Relaxed structures from a DFT study of the CsCl-type RuAl(110) / 3.2 C atoms per nm² / CsCl-type RuAl(110) junction

They can include metastable forms and reference structures, such as a clean host or a free molecule. Learned potentials proposed many of the starting structures, and made any amorphous part.

The stack (50 Al, 2 C and 50 Ru atoms), relaxed in r2SCAN under constraints:
102
Lattice="7.3069 0 0 2.4356 8.6113 0 0 0 33" pbc="T T F"
Ru 3.653 0 6.5
Al 6.089 0.861 6.5
Ru 1.218 1.722 6.5
Al 3.653 2.583 6.5
Ru 6.089 3.445 6.5
Al 1.218 4.306 6.5
Ru 3.653 5.167 6.5
Al 6.089 6.028 6.5
Ru 8.525 6.889 6.5
Al 3.653 7.75 6.5
Ru 0 0 8.609
Al 2.436 0.861 8.609
Ru 4.871 1.722 8.609
Al 7.307 2.583 8.609
Ru 2.436 3.445 8.609
Al 4.871 4.306 8.609
Ru 7.307 5.167 8.609
Al 2.436 6.028 8.609
Ru 4.871 6.889 8.609
Al 7.307 7.75 8.609
Ru 3.654 0 10.729
Al 6.081 0.856 10.727
Ru 1.232 1.717 10.717
Al 3.672 2.566 10.678
Ru 6.084 3.463 10.706
Al 1.218 4.306 10.658
Ru 3.659 5.148 10.706
Al 6.071 6.046 10.678
Ru 8.511 6.894 10.717
Al 3.662 7.755 10.727
Al 7.19 2.458 12.7
Al 2.553 6.153 12.7
Ru 2.443 3.43 12.809
Ru 7.3 5.181 12.809
Ru 0 0 12.886
Al 2.417 0.81 12.874
Ru 4.807 1.752 12.876
Al 4.871 4.306 12.853
Ru 4.936 6.86 12.876
Al 7.325 7.801 12.874
C 8.088 3.689 14.034
C 1.654 4.922 14.034
Ru 3.653 0 15.02
Al 6.084 0.867 15.011
Ru 1.219 1.815 15.002
Ru 6.154 3.499 15.006
Ru 3.589 5.112 15.006
Ru 8.523 6.797 15.002
Al 3.658 7.744 15.011
Al 3.684 2.558 15.077
Al 6.059 6.054 15.078
Al 1.217 4.306 15.804
Ru 0 0 17.131
Al 2.434 0.823 17.157
Ru 4.88 1.732 17.177
Al 4.871 4.306 17.173
Ru 4.863 6.879 17.177
Al 7.308 7.788 17.157
Al 7.28 2.546 17.263
Al 2.462 6.066 17.263
Ru 2.534 3.363 17.378
Ru 7.209 5.249 17.378
Ru 3.653 0 19.312
Al 6.097 0.861 19.297
Ru 1.232 1.71 19.336
Ru 6.092 3.457 19.345
Ru 3.65 5.155 19.345
Ru 8.51 6.901 19.336
Al 3.645 7.75 19.297
Al 3.711 2.545 19.411
Al 1.218 4.306 19.389
Al 6.031 6.067 19.411
Ru 0 0 21.441
Al 2.443 0.859 21.449
Al 7.313 2.584 21.448
Al 2.429 6.027 21.448
Al 7.299 7.753 21.449
Ru 4.891 1.711 21.466
Ru 2.439 3.441 21.467
Al 4.871 4.306 21.461
Ru 7.304 5.17 21.467
Ru 4.852 6.901 21.466
Ru 3.653 0 23.552
Al 6.089 0.861 23.552
Ru 1.218 1.723 23.552
Al 3.653 2.584 23.552
Ru 6.089 3.445 23.552
Al 1.218 4.306 23.552
Ru 3.653 5.167 23.552
Al 6.089 6.028 23.552
Ru 8.525 6.889 23.552
Al 3.653 7.75 23.552
Ru 0 0 25.662
Al 2.436 0.861 25.662
Ru 4.871 1.723 25.662
Al 7.307 2.584 25.662
Ru 2.436 3.445 25.662
Al 4.871 4.306 25.662
Ru 7.307 5.167 25.662
Al 2.436 6.028 25.662
Ru 4.871 6.889 25.662
Al 7.307 7.75 25.662

The stack (49 Al, 2 C and 49 Ru atoms), relaxed in r2SCAN under constraints:
100
Lattice="7.3069 0 0 2.4356 8.6113 0 0 0 33" pbc="T T F"
Ru 3.653 0 6.5
Al 6.089 0.861 6.5
Ru 1.218 1.722 6.5
Al 3.653 2.583 6.5
Ru 6.089 3.445 6.5
Al 1.218 4.306 6.5
Ru 3.653 5.167 6.5
Al 6.089 6.028 6.5
Ru 8.525 6.889 6.5
Al 3.653 7.75 6.5
Ru 0 0 8.609
Al 2.436 0.861 8.609
Ru 4.871 1.722 8.609
Al 7.307 2.583 8.609
Ru 2.436 3.445 8.609
Al 4.871 4.306 8.609
Ru 7.307 5.167 8.609
Al 2.436 6.028 8.609
Ru 4.871 6.889 8.609
Al 7.307 7.75 8.609
Al 6.092 0.858 10.696
Ru 1.203 1.706 10.71
Al 3.633 2.599 10.688
Ru 6.089 3.444 10.727
Al 1.238 4.29 10.688
Ru 3.668 5.183 10.71
Al 6.086 6.031 10.696
Ru 8.531 6.903 10.713
Al 3.653 7.75 10.731
Ru 6.083 8.597 10.713
Al 2.443 0.879 12.77
Ru 4.855 1.731 12.789
Al 7.318 2.595 12.803
Al 4.859 4.294 12.803
Ru 7.323 5.159 12.789
Al 2.428 6.01 12.77
Al 7.307 7.75 12.811
Ru 7.306 0.014 12.933
Ru 2.436 3.445 12.853
Ru 4.872 6.875 12.933
Al 5.866 1.128 14.915
Ru 1.195 1.627 14.921
Al 3.629 2.604 14.919
Al 1.243 4.285 14.919
Ru 3.676 5.263 14.921
Al 6.313 5.762 14.915
C 4.684 7.018 14.917
Ru 8.608 6.953 14.92
C 2.623 8.483 14.916
Ru 6.006 8.548 14.92
Ru 7.307 0.015 16.898
Ru 4.871 6.876 16.898
Ru 4.858 1.727 17.041
Al 7.314 2.601 17.036
Ru 2.436 3.445 16.982
Al 4.865 4.289 17.036
Ru 7.321 5.163 17.041
Al 7.307 7.75 17.034
Al 2.446 0.882 17.075
Al 2.425 6.007 17.075
Al 6.088 0.86 19.134
Ru 1.202 1.706 19.131
Al 3.634 2.596 19.138
Ru 6.089 3.445 19.113
Al 1.237 4.293 19.138
Ru 3.67 5.183 19.131
Al 6.09 6.029 19.134
Ru 8.535 6.909 19.128
Al 3.653 7.75 19.098
Ru 6.079 8.592 19.128
Al 2.433 0.857 21.238
Ru 4.866 1.721 21.24
Al 7.302 2.583 21.236
Ru 2.436 3.444 21.243
Al 4.876 4.306 21.236
Ru 7.312 5.167 21.24
Al 2.438 6.031 21.238
Ru 4.872 6.891 21.236
Al 7.307 7.75 21.24
Ru 2.435 8.609 21.236
Ru 3.654 0 23.335
Al 6.089 0.861 23.335
Ru 1.218 1.722 23.335
Al 3.654 2.583 23.335
Ru 6.089 3.444 23.335
Al 1.218 4.305 23.335
Ru 3.654 5.167 23.335
Al 6.089 6.028 23.335
Ru 8.525 6.889 23.335
Al 3.654 7.75 23.335
Ru 0 0 25.444
Al 2.436 0.861 25.444
Ru 4.871 1.722 25.444
Al 7.307 2.583 25.444
Ru 2.436 3.444 25.444
Al 4.871 4.305 25.444
Ru 7.307 5.167 25.444
Al 2.436 6.028 25.444
Ru 4.871 6.889 25.444
Al 7.307 7.75 25.444

The stack (50 Al, 2 C and 50 Ru atoms), relaxed in r2SCAN under constraints:
102
Lattice="7.3069 0 0 2.4356 8.6113 0 0 0 33" pbc="T T F"
Ru 3.653 0 6.5
Al 6.089 0.861 6.5
Ru 1.218 1.722 6.5
Al 3.653 2.583 6.5
Ru 6.089 3.445 6.5
Al 1.218 4.306 6.5
Ru 3.653 5.167 6.5
Al 6.089 6.028 6.5
Ru 8.525 6.889 6.5
Al 3.653 7.75 6.5
Ru 0 0 8.609
Al 2.436 0.861 8.609
Ru 4.871 1.722 8.609
Al 7.307 2.583 8.609
Ru 2.436 3.445 8.609
Al 4.871 4.306 8.609
Ru 7.307 5.167 8.609
Al 2.436 6.028 8.609
Ru 4.871 6.889 8.609
Al 7.307 7.75 8.609
Ru 3.66 0.005 10.72
Al 6.1 0.857 10.719
Ru 1.233 1.713 10.711
Al 3.659 2.585 10.713
Ru 6.102 3.434 10.693
Al 8.522 4.306 10.702
Ru 3.639 5.18 10.69
Al 6.077 6.029 10.7
Ru 8.513 6.9 10.701
Al 3.654 7.752 10.716
Al 4.843 4.269 12.696
Ru 4.865 1.687 12.832
Al 7.323 2.529 12.798
Ru 2.41 3.438 12.821
Ru 7.281 5.163 12.811
Al 2.389 6.033 12.788
Ru 4.878 6.887 12.843
Ru 2.438 8.581 12.846
Al 2.415 0.847 12.88
Al 7.309 7.734 12.882
Ru 6.083 3.506 14.819
Ru 3.734 5.215 14.812
Al 3.543 2.456 14.863
Al 8.487 4.283 14.929
Al 6.069 0.728 14.954
Ru 1.136 1.696 15.041
Al 6.142 6.055 15.028
Ru 8.532 6.814 15.009
Al 3.614 7.765 15.021
Ru 6.048 8.554 15.038
C 5.347 2.48 16.096
C 3.034 4.186 16.106
Al 2.239 0.612 17.173
Ru 7.245 4.971 17.16
Al 2.312 5.938 17.248
Ru 4.769 6.724 17.163
Al 7.203 7.513 17.181
Ru 9.591 8.464 17.193
Al 7.201 2.384 17.273
Al 4.838 4.211 17.339
Ru 4.647 1.451 17.389
Ru 2.298 3.16 17.382
Al 5.966 5.82 19.322
Al 3.508 7.544 19.32
Al 5.993 0.634 19.414
Ru 1.1 1.504 19.391
Ru 5.971 3.228 19.38
Al 8.365 4.138 19.404
Ru 3.516 4.979 19.37
Ru 8.379 6.696 19.355
Ru 5.939 8.39 19.358
Al 3.538 2.398 19.505
Al 2.304 0.638 21.502
Ru 4.742 1.487 21.511
Al 7.166 2.361 21.499
Ru 2.279 3.233 21.509
Al 4.722 4.082 21.488
Ru 7.148 4.953 21.491
Al 2.281 5.81 21.483
Ru 4.721 6.662 21.481
Al 7.163 7.526 21.485
Ru 9.61 8.378 21.501
Al 5.946 0.639 23.592
Ru 1.074 1.5 23.592
Al 3.51 2.361 23.592
Ru 5.946 3.222 23.592
Al 8.381 4.083 23.592
Ru 3.51 4.945 23.592
Al 5.946 5.806 23.592
Ru 8.381 6.667 23.592
Al 3.51 7.528 23.592
Ru 5.946 8.389 23.592
Al 2.292 0.639 25.702
Ru 4.728 1.5 25.702
Al 7.164 2.361 25.702
Ru 2.292 3.222 25.702
Al 4.728 4.083 25.702
Ru 7.164 4.945 25.702
Al 2.292 5.806 25.702
Ru 4.728 6.667 25.702
Al 7.164 7.528 25.702
Ru 9.599 8.389 25.702

One of the parted halves (30 Al, 2 C and 30 Ru atoms), relaxed in r2SCAN with the first 20 atoms held:
62
Lattice="7.3069 0 0 2.4356 8.6113 0 0 0 33" pbc="T T F"
Al 6.085 0.858 23.535
Ru 1.214 1.719 23.535
Al 3.649 2.581 23.535
Ru 6.085 3.442 23.535
Al 8.521 4.303 23.535
Ru 3.649 5.164 23.535
Al 6.085 6.025 23.535
Ru 8.521 6.886 23.535
Al 3.649 7.747 23.535
Ru 6.085 8.608 23.535
Al 2.431 0.858 25.645
Ru 4.867 1.719 25.645
Al 7.303 2.581 25.645
Ru 2.431 3.442 25.645
Al 4.867 4.303 25.645
Ru 7.303 5.164 25.645
Al 2.431 6.025 25.645
Ru 4.867 6.886 25.645
Al 7.303 7.747 25.645
Ru 9.738 8.608 25.645
C 4.861 4.313 13.997
C 7.309 7.739 13.995
Al 6.111 0.874 15.096
Ru 1.213 1.718 15.105
Al 3.622 2.563 15.095
Ru 6.081 3.444 15.065
Al 8.513 4.275 15.109
Ru 3.626 5.169 15.061
Al 6.083 6.023 15.092
Ru 8.54 6.88 15.062
Al 3.654 7.773 15.108
Ru 6.087 8.603 15.065
Ru 4.866 1.719 17.175
Ru 2.454 3.454 17.202
Al 4.871 4.295 17.241
Ru 7.297 5.176 17.178
Ru 4.872 6.873 17.177
Al 7.297 7.754 17.242
Ru 9.714 8.594 17.202
Al 2.389 0.87 17.26
Al 7.343 2.568 17.26
Al 2.431 6.024 17.339
Al 6.076 0.863 19.302
Al 3.657 2.575 19.302
Ru 6.089 3.442 19.331
Al 8.519 4.306 19.302
Al 6.084 6.024 19.299
Al 3.65 7.743 19.302
Ru 6.08 8.607 19.332
Ru 1.213 1.719 19.35
Ru 3.66 5.155 19.357
Ru 8.508 6.895 19.358
Al 2.434 0.857 21.446
Ru 4.867 1.719 21.431
Al 7.3 2.582 21.446
Ru 2.431 3.442 21.427
Al 4.873 4.296 21.448
Ru 7.301 5.166 21.43
Al 2.431 6.025 21.449
Ru 4.868 6.884 21.43
Al 7.296 7.753 21.448
Ru 9.738 8.607 21.426

One of the parted halves (30 Al, 2 C and 30 Ru atoms), relaxed in r2SCAN with the first 20 atoms held:
62
Lattice="7.3069 0 0 2.4356 8.6113 0 0 0 33" pbc="T T F"
Ru 3.653 0 6.5
Al 6.089 0.861 6.5
Ru 1.218 1.722 6.5
Al 3.653 2.583 6.5
Ru 6.089 3.445 6.5
Al 1.218 4.306 6.5
Ru 3.653 5.167 6.5
Al 6.089 6.028 6.5
Ru 8.525 6.889 6.5
Al 3.653 7.75 6.5
Ru 0 0 8.609
Al 2.436 0.861 8.609
Ru 4.871 1.722 8.609
Al 7.307 2.583 8.609
Ru 2.436 3.445 8.609
Al 4.871 4.306 8.609
Ru 7.307 5.167 8.609
Al 2.436 6.028 8.609
Ru 4.871 6.889 8.609
Al 7.307 7.75 8.609
Ru 3.653 0.003 10.715
Al 6.09 0.862 10.695
Ru 1.219 1.721 10.715
Al 3.647 2.591 10.696
Ru 6.09 3.445 10.718
Al 1.221 4.304 10.699
Ru 3.654 5.168 10.714
Al 6.087 6.031 10.699
Ru 8.525 6.891 10.718
Al 3.661 7.745 10.696
Al 2.437 0.863 12.845
Ru 4.862 1.733 12.787
Al 7.31 2.581 12.843
Ru 2.432 3.445 12.813
Al 4.864 4.313 12.843
Ru 7.308 5.169 12.794
Al 2.445 6.025 12.843
Ru 4.877 6.892 12.813
Al 7.307 7.756 12.843
Ru 2.448 8.604 12.787
Al 6.09 0.863 14.805
Al 3.651 2.593 14.903
Ru 6.067 3.433 14.943
Al 8.485 4.32 14.885
Al 6.132 6.018 14.885
Ru 8.549 6.905 14.943
Al 3.659 7.745 14.903
Ru 3.649 0.016 14.967
Ru 1.225 1.711 14.967
Ru 3.655 5.169 14.97
Al 7.315 2.612 17.036
Al 4.9 4.325 17.048
Ru 7.309 5.169 17.039
Al 2.411 6.013 17.049
Al 7.302 7.726 17.036
Ru 7.287 0.008 17.083
Al 2.437 0.864 17.053
Ru 4.895 1.72 17.083
Ru 2.441 3.444 17.079
Ru 4.869 6.896 17.079
C 3.658 2.571 18.148
C 3.648 7.762 18.148

One of the parted halves (20 Al, 2 C and 20 Ru atoms), relaxed in r2SCAN with the first 20 atoms held:
42
Lattice="7.3069 0 0 2.4356 8.6113 0 0 0 33" pbc="T T F"
Ru 3.653 0 6.5
Al 6.089 0.861 6.5
Ru 1.218 1.722 6.5
Al 3.653 2.583 6.5
Ru 6.089 3.445 6.5
Al 1.218 4.306 6.5
Ru 3.653 5.167 6.5
Al 6.089 6.028 6.5
Ru 8.525 6.889 6.5
Al 3.653 7.75 6.5
Ru 0 0 8.609
Al 2.436 0.861 8.609
Ru 4.871 1.722 8.609
Al 7.307 2.583 8.609
Ru 2.436 3.445 8.609
Al 4.871 4.306 8.609
Ru 7.307 5.167 8.609
Al 2.436 6.028 8.609
Ru 4.871 6.889 8.609
Al 7.307 7.75 8.609
Al 3.653 7.75 10.611
Al 6.084 0.872 10.69
Ru 1.197 1.711 10.718
Al 3.616 2.591 10.669
Ru 6.088 3.445 10.741
Al 1.255 4.296 10.67
Ru 3.673 5.176 10.718
Al 6.092 6.017 10.689
Ru 8.516 6.904 10.741
Ru 6.098 8.596 10.741
Al 2.441 0.887 12.814
Al 7.333 2.598 12.822
Ru 2.436 3.443 12.825
Al 4.845 4.291 12.822
Al 2.429 6 12.815
Al 7.306 7.75 12.829
Ru 4.871 1.719 12.869
Ru 7.306 5.169 12.868
Ru 4.849 6.893 12.873
Ru 2.456 8.607 12.874
C 6.095 0.857 13.937
C 6.086 6.037 13.934

One of the parted halves (20 Al and 20 Ru atoms), relaxed in r2SCAN with the first 20 atoms held:
40
Lattice="7.3069 0 0 2.4356 8.6113 0 0 0 33" pbc="T T F"
Ru 3.653 0 6.5
Al 6.089 0.861 6.5
Ru 1.218 1.722 6.5
Al 3.653 2.583 6.5
Ru 6.089 3.445 6.5
Al 1.218 4.306 6.5
Ru 3.653 5.167 6.5
Al 6.089 6.028 6.5
Ru 8.525 6.889 6.5
Al 3.653 7.75 6.5
Ru 0 0 8.609
Al 2.436 0.861 8.609
Ru 4.871 1.722 8.609
Al 7.307 2.583 8.609
Ru 2.436 3.445 8.609
Al 4.871 4.306 8.609
Ru 7.307 5.167 8.609
Al 2.436 6.028 8.609
Ru 4.871 6.889 8.609
Al 7.307 7.75 8.609
Al 6.087 0.859 10.704
Ru 1.216 1.72 10.695
Al 3.652 2.581 10.703
Ru 6.087 3.443 10.696
Al 8.523 4.304 10.704
Ru 3.652 5.165 10.695
Al 6.088 6.026 10.704
Ru 8.524 6.887 10.695
Al 3.653 7.748 10.704
Ru 6.088 8.609 10.695
Al 2.433 0.857 12.778
Ru 4.868 1.719 12.806
Al 7.305 2.579 12.78
Ru 2.434 3.44 12.806
Al 4.869 4.303 12.779
Ru 7.305 5.163 12.807
Al 2.434 6.023 12.779
Ru 4.869 6.885 12.806
Al 7.305 7.747 12.779
Ru 9.74 8.607 12.806

One of the parted halves (30 Al, 2 C and 30 Ru atoms), relaxed in r2SCAN with the first 20 atoms held:
62
Lattice="7.3069 0 0 2.4356 8.6113 0 0 0 33" pbc="T T F"
Al 6.085 0.858 23.535
Ru 1.214 1.719 23.535
Al 3.649 2.581 23.535
Ru 6.085 3.442 23.535
Al 8.521 4.303 23.535
Ru 3.649 5.164 23.535
Al 6.085 6.025 23.535
Ru 8.521 6.886 23.535
Al 3.649 7.747 23.535
Ru 6.085 8.608 23.535
Al 2.431 0.858 25.645
Ru 4.867 1.719 25.645
Al 7.303 2.581 25.645
Ru 2.431 3.442 25.645
Al 4.867 4.303 25.645
Ru 7.303 5.164 25.645
Al 2.431 6.025 25.645
Ru 4.867 6.886 25.645
Al 7.303 7.747 25.645
Ru 9.738 8.608 25.645
C 2.434 0.878 13.996
C 4.872 4.29 13.997
Ru 3.649 0.003 15.065
Al 6.082 0.834 15.109
Ru 1.196 1.727 15.062
Al 3.653 2.582 15.092
Ru 6.109 3.438 15.062
Al 8.53 4.331 15.109
Ru 3.656 5.162 15.066
Al 6.114 6.044 15.096
Ru 8.524 6.888 15.105
Al 3.626 7.733 15.097
Ru 0.022 0.012 17.202
Al 2.438 0.853 17.241
Ru 4.864 1.734 17.178
Ru 2.44 3.43 17.178
Al 4.865 4.312 17.242
Ru 7.282 5.152 17.202
Ru 4.87 6.888 17.175
Al 7.306 2.582 17.339
Al 2.393 6.039 17.26
Al 7.346 7.737 17.26
Ru 3.656 -0.001 19.332
Al 6.085 0.863 19.302
Al 3.651 2.582 19.299
Al 1.217 4.3 19.302
Ru 3.647 5.164 19.332
Al 6.078 6.032 19.302
Al 3.66 7.743 19.302
Ru 1.227 1.712 19.358
Ru 6.076 3.452 19.358
Ru 8.522 6.888 19.351
Al 2.439 0.853 21.448
Ru 4.867 1.722 21.43
Al 7.304 2.581 21.449
Ru 2.433 3.44 21.43
Al 4.862 4.31 21.448
Ru 7.304 5.164 21.426
Al 2.435 6.024 21.446
Ru 4.868 6.887 21.431
Al 7.301 7.75 21.446
Ru 9.739 8.61 21.426

One of the parted halves (30 Al, 2 C and 30 Ru atoms), relaxed in r2SCAN with the first 20 atoms held:
62
Lattice="7.3069 0 0 2.4356 8.6113 0 0 0 33" pbc="T T F"
Ru 3.653 0 6.5
Al 6.089 0.861 6.5
Ru 1.218 1.722 6.5
Al 3.653 2.583 6.5
Ru 6.089 3.445 6.5
Al 1.218 4.306 6.5
Ru 3.653 5.167 6.5
Al 6.089 6.028 6.5
Ru 8.525 6.889 6.5
Al 3.653 7.75 6.5
Ru 0 0 8.609
Al 2.436 0.861 8.609
Ru 4.871 1.722 8.609
Al 7.307 2.583 8.609
Ru 2.436 3.445 8.609
Al 4.871 4.306 8.609
Ru 7.307 5.167 8.609
Al 2.436 6.028 8.609
Ru 4.871 6.889 8.609
Al 7.307 7.75 8.609
Al 6.09 0.856 10.698
Ru 1.216 1.719 10.713
Al 3.648 2.582 10.699
Ru 6.086 3.442 10.718
Al 1.221 4.297 10.697
Ru 3.65 5.166 10.715
Al 6.087 6.024 10.696
Ru 8.523 6.884 10.715
Al 3.645 7.754 10.697
Ru 6.087 8.607 10.719
Al 2.423 0.861 12.843
Ru 4.867 1.716 12.794
Al 7.311 2.573 12.843
Ru 2.436 3.44 12.814
Al 4.866 4.304 12.843
Ru 7.314 5.152 12.788
Al 2.432 6.023 12.846
Ru 4.856 6.892 12.787
Al 7.305 7.74 12.843
Ru 9.735 8.605 12.814
Al 6.083 6.019 14.807
Al 6.042 0.865 14.885
Al 3.688 2.563 14.885
Ru 6.106 3.449 14.944
Al 1.217 4.29 14.905
Al 3.643 7.749 14.904
Ru 6.06 8.59 14.943
Ru 1.212 1.715 14.971
Ru 3.642 5.172 14.968
Ru 8.525 6.868 14.968
Al 2.455 0.869 17.049
Ru 4.864 1.714 17.04
Al 4.858 4.272 17.037
Al 7.307 7.767 17.037
Al 7.274 2.557 17.05
Ru 2.427 3.438 17.081
Ru 7.279 5.162 17.085
Al 2.428 6.019 17.052
Ru 4.886 6.876 17.085
Ru 2.433 8.599 17.081
C 8.512 4.303 18.149
C 3.656 7.737 18.152

One of the parted halves (20 Al and 20 Ru atoms), relaxed in r2SCAN with the first 20 atoms held:
40
Lattice="7.3069 0 0 2.4356 8.6113 0 0 0 33" pbc="T T F"
Al 6.085 0.858 23.535
Ru 1.214 1.719 23.535
Al 3.649 2.581 23.535
Ru 6.085 3.442 23.535
Al 8.521 4.303 23.535
Ru 3.649 5.164 23.535
Al 6.085 6.025 23.535
Ru 8.521 6.886 23.535
Al 3.649 7.747 23.535
Ru 6.085 8.608 23.535
Al 2.431 0.858 25.645
Ru 4.867 1.719 25.645
Al 7.303 2.581 25.645
Ru 2.431 3.442 25.645
Al 4.867 4.303 25.645
Ru 7.303 5.164 25.645
Al 2.431 6.025 25.645
Ru 4.867 6.886 25.645
Al 7.303 7.747 25.645
Ru 9.738 8.608 25.645
Ru 3.651 0.001 19.338
Ru 1.215 1.723 19.338
Ru 6.087 3.445 19.338
Ru 3.652 5.167 19.338
Ru 8.523 6.89 19.338
Al 6.086 0.862 19.365
Al 3.651 2.583 19.366
Al 8.523 4.306 19.365
Al 6.088 6.029 19.366
Al 3.652 7.751 19.365
Ru 7.304 -0.001 21.449
Al 2.433 0.861 21.441
Ru 4.869 1.722 21.449
Al 7.304 2.582 21.441
Ru 2.433 3.444 21.449
Al 4.869 4.305 21.441
Ru 7.304 5.166 21.449
Al 2.433 6.027 21.44
Ru 4.869 6.889 21.449
Al 7.304 7.749 21.441

One of the parted halves (20 Al, 2 C and 20 Ru atoms), relaxed in r2SCAN with the first 20 atoms held:
42
Lattice="7.3069 0 0 2.4356 8.6113 0 0 0 33" pbc="T T F"
Ru 3.653 0 6.5
Al 6.089 0.861 6.5
Ru 1.218 1.722 6.5
Al 3.653 2.583 6.5
Ru 6.089 3.445 6.5
Al 1.218 4.306 6.5
Ru 3.653 5.167 6.5
Al 6.089 6.028 6.5
Ru 8.525 6.889 6.5
Al 3.653 7.75 6.5
Ru 0 0 8.609
Al 2.436 0.861 8.609
Ru 4.871 1.722 8.609
Al 7.307 2.583 8.609
Ru 2.436 3.445 8.609
Al 4.871 4.306 8.609
Ru 7.307 5.167 8.609
Al 2.436 6.028 8.609
Ru 4.871 6.889 8.609
Al 7.307 7.75 8.609
Al 6.089 6.028 10.61
Al 6.051 0.869 10.67
Ru 1.218 1.722 10.74
Al 3.691 2.574 10.67
Ru 6.11 3.455 10.719
Al 1.222 4.295 10.689
Ru 3.644 5.182 10.741
Ru 8.533 6.873 10.741
Al 3.649 7.76 10.69
Ru 6.068 8.601 10.718
Al 2.461 0.876 12.821
Ru 4.871 1.722 12.825
Al 7.281 2.567 12.821
Al 4.865 4.278 12.814
Al 2.435 6.027 12.829
Al 7.312 7.777 12.814
Ru 2.435 3.447 12.868
Ru 7.286 5.171 12.874
Ru 4.892 6.884 12.874
Ru 2.436 8.608 12.868
C 8.523 4.316 13.935
C 3.656 7.741 13.935

One of the parted halves (30 Al and 30 Ru atoms), relaxed in r2SCAN with the first 20 atoms held:
60
Lattice="7.3069 0 0 2.4356 8.6113 0 0 0 33" pbc="T T F"
Al 6.085 0.858 23.535
Ru 1.214 1.719 23.535
Al 3.649 2.581 23.535
Ru 6.085 3.442 23.535
Al 8.521 4.303 23.535
Ru 3.649 5.164 23.535
Al 6.085 6.025 23.535
Ru 8.521 6.886 23.535
Al 3.649 7.747 23.535
Ru 6.085 8.608 23.535
Al 2.431 0.858 25.645
Ru 4.867 1.719 25.645
Al 7.303 2.581 25.645
Ru 2.431 3.442 25.645
Al 4.867 4.303 25.645
Ru 7.303 5.164 25.645
Al 2.431 6.025 25.645
Ru 4.867 6.886 25.645
Al 7.303 7.747 25.645
Ru 9.738 8.608 25.645
Ru 3.658 0.011 15.118
Ru 1.222 1.733 15.118
Ru 6.092 3.456 15.119
Ru 3.658 5.177 15.119
Ru 8.53 6.9 15.118
Al 6.094 0.872 15.151
Al 3.657 2.594 15.151
Al 1.222 4.316 15.151
Al 6.094 6.039 15.152
Al 3.658 7.761 15.151
Ru 0.004 0.01 17.232
Al 2.439 0.871 17.215
Ru 4.875 1.732 17.232
Al 7.31 2.593 17.216
Ru 2.439 3.454 17.232
Al 4.875 4.315 17.217
Ru 7.31 5.176 17.232
Al 2.439 6.037 17.216
Ru 4.875 6.899 17.232
Al 7.311 7.76 17.215
Ru 3.655 0.006 19.326
Al 6.091 0.868 19.322
Ru 1.22 1.729 19.326
Al 3.655 2.59 19.322
Ru 6.091 3.451 19.326
Al 1.219 4.312 19.323
Ru 3.655 5.173 19.326
Al 6.09 6.033 19.322
Ru 8.525 6.896 19.326
Al 3.655 7.757 19.322
Ru 7.306 0.003 21.434
Al 2.434 0.864 21.441
Ru 4.87 1.725 21.434
Al 7.307 2.586 21.442
Ru 2.435 3.447 21.434
Al 4.87 4.309 21.441
Ru 7.306 5.169 21.434
Al 2.435 6.031 21.441
Ru 4.87 6.892 21.434
Al 7.306 7.753 21.442
